Relaxed structures from a DFT study of the aqueous cleavage of the In-Sb bond of InCl2(H2O)-SbH2 (a cluster model of InSb) by acid hydrolysis with H3O⁺; 3 further explicit waters, hydrolysis

They can include metastable forms and fragments. Learned potentials proposed many of the starting structures.

The reactants' complex (2 Cl, 13 H, 1 In, 5 O and 1 Sb atoms, charge +1, singlet), relaxed in B3LYP-D4 in a continuum of water:
22
pbc="F F F"
O -1.89 -0.269 -0.143
In -1.197 0.265 1.948
Cl -3.431 0.883 2.736
Cl -0.267 2.547 1.455
Sb 0.494 -1.67 3.026
O 2.399 1.105 0.336
O 1.161 0.193 -1.693
O 0.05 -2.045 -0.916
O -0.94 1.761 -1.728
H -1.729 0.466 -0.783
H -1.314 -1.006 -0.463
H 1.565 -1.453 1.697
H -0.369 -2.877 2.155
H 1.702 0.541 -0.877
H 2.594 0.372 0.944
H 1.698 1.62 0.788
H 0.371 0.818 -1.793
H 0.784 -0.71 -1.434
H 0.426 -2.397 -0.089
H -0.02 -2.796 -1.527
H -1.284 2.163 -2.543
H -0.801 2.491 -1.098

The products' complex (2 Cl, 13 H, 1 In, 5 O and 1 Sb atoms, charge +1, singlet), relaxed in B3LYP-D4 in a continuum of water:
22
pbc="F F F"
O -1.106 2.302 0.021
In -1.604 0.1 -0.284
Cl -2.873 0.464 -2.341
Cl -3.379 0.143 1.385
Sb 2.935 2.349 0.395
O 0.666 -2.816 0.813
O 0.264 0.112 -1.599
O -1.591 -2.144 -0.512
O -0.053 -0.257 1.301
H -1.312 2.648 0.907
H -0.158 2.495 -0.118
H 1.81 2.021 1.655
H 1.681 2.971 -0.609
H 1.472 -2.997 0.303
H 0.649 -3.479 1.522
H 0.185 0.659 -2.399
H 1.064 0.434 -1.139
H 0.361 -1.156 1.221
H -0.779 -2.55 -0.108
H 2.718 0.767 -0.256
H 0.677 0.389 1.273
H -1.626 -2.457 -1.432

An intermediate (2 Cl, 13 H, 1 In, 5 O and 1 Sb atoms, charge +1, singlet), relaxed in B3LYP-D4 in a continuum of water:
22
pbc="F F F"
O -0.176 0.723 -1.661
In -0.585 -1.212 -0.449
Cl -1.521 -2.178 -2.525
Cl -1.198 -2.963 1.177
Sb 2.221 -1.899 -0.93
O 1.748 1.84 -0.106
O -2.576 -0.167 -0.077
O 0.177 0.067 1.277
O -2.165 1.075 2.301
H 0.569 1.226 -1.244
H 0.101 0.54 -2.574
H 2.712 -2.095 -2.534
H 3.384 -0.79 -0.405
H 1.821 2.794 0.055
H 2.657 1.522 -0.231
H -2.787 0.485 -0.765
H -2.568 0.335 0.779
H -2.553 0.688 3.103
H 0.764 0.785 0.939
H 2.851 -3.317 -0.262
H -2.307 2.032 2.379
H -0.568 0.507 1.752
